Relaxed structures: I4/mmm TiAl3(001) on Fm-3m Pd(100)

1 cell of TiAl3(001) on 2 of Pd(100), with [010] along [001]; the film is strained by +2.1% and +2.1% in the plane and −0.9% along its normal. The learned potential PET-MAD placed the film on the substrate, for up to three pairs of terminations. DFT then relaxed up to 6 Å on each side of the interface, with the rest of the substrate held and the rest of the film rigid, and the same atoms of each slab alone.

The interface (9 Al, 12 Pd and 3 Ti atoms), relaxed in r2SCAN+rVV10:
24
Lattice="2.7557 2.7557 0 -2.7557 2.7557 0 0 0 35.84" pbc="T T F"
Pd -1.376 1.379 6.981
Pd -1.376 4.134 6.981
Pd -2.755 2.756 8.901
Pd 0.001 2.756 8.901
Pd -1.377 1.379 10.832
Pd 1.379 1.379 10.832
Pd -2.754 2.756 12.752
Pd 0.002 2.756 12.78
Pd -1.376 1.377 14.727
Pd -1.376 4.133 14.727
Pd 0.002 5.509 16.717
Pd 0.002 2.753 16.787
Al -1.376 4.131 18.369
Al 1.38 4.131 18.369
Ti 0.002 2.752 20.412
Al 0.002 5.508 20.454
Al -1.376 4.13 22.539
Al 1.38 4.13 22.539
Ti 0.002 5.507 24.644
Al 0.001 2.752 24.708
Al -1.377 4.131 26.834
Al 1.38 4.129 26.833
Ti -0.001 2.748 28.862
Al -0.001 5.504 28.961

The strained slab of I4/mmm TiAl3(001) alone (9 Al and 3 Ti atoms), relaxed in r2SCAN+rVV10:
12
Lattice="2.7557 2.7557 0 -2.7557 2.7557 0 0 0 24" pbc="T T F"
Al -1.374 4.124 6.747
Al 1.381 4.123 6.748
Ti 0.003 2.745 8.713
Al 0.003 5.501 8.824
Al -1.375 4.123 10.856
Al 1.381 4.123 10.856
Ti 0.003 5.5 12.944
Al 0.001 2.745 13.008
Al -1.376 4.124 15.133
Al 1.38 4.122 15.133
Ti -0.001 2.741 17.162
Al -0.001 5.497 17.261

The interface (9 Al, 12 Pd and 3 Ti atoms), relaxed in r2SCAN+rVV10:
24
Lattice="2.7557 2.7557 0 -2.7557 2.7557 0 0 0 35.84" pbc="T T F"
Pd -1.376 1.379 6.935
Pd -1.376 4.134 6.935
Pd -2.755 2.756 8.855
Pd 0.001 2.756 8.855
Pd -1.377 1.379 10.786
Pd 1.379 1.379 10.786
Pd 0.002 0.002 12.723
Pd 0.002 2.758 12.723
Pd -1.375 1.381 14.687
Pd 1.381 1.381 14.654
Pd 0.004 0.003 16.694
Pd 0.004 2.759 16.694
Al -1.373 1.382 18.418
Ti 1.383 1.382 18.511
Al 0.005 0.005 20.632
Al 0.005 2.76 20.632
Ti -1.373 1.382 22.773
Al -1.373 4.138 22.751
Al 0.004 0.006 24.887
Al 0.007 2.76 24.886
Al -1.373 1.383 26.948
Ti -1.373 4.136 27.021
Al 0.005 0.005 29.019
Al 0.005 2.764 29.02

The strained slab of I4/mmm TiAl3(001) alone (9 Al and 3 Ti atoms), relaxed in r2SCAN+rVV10:
12
Lattice="2.7557 2.7557 0 -2.7557 2.7557 0 0 0 24" pbc="T T F"
Al -1.368 1.386 6.74
Ti -1.368 4.142 6.824
Al 0.01 0.009 8.879
Al 0.01 2.764 8.879
Ti -1.368 1.387 11.03
Al -1.368 4.143 10.986
Al 0.009 0.011 13.127
Al 0.011 2.764 13.126
Al -1.369 1.387 15.188
Ti -1.368 4.14 15.261
Al 0.009 0.009 17.258
Al 0.01 2.768 17.26
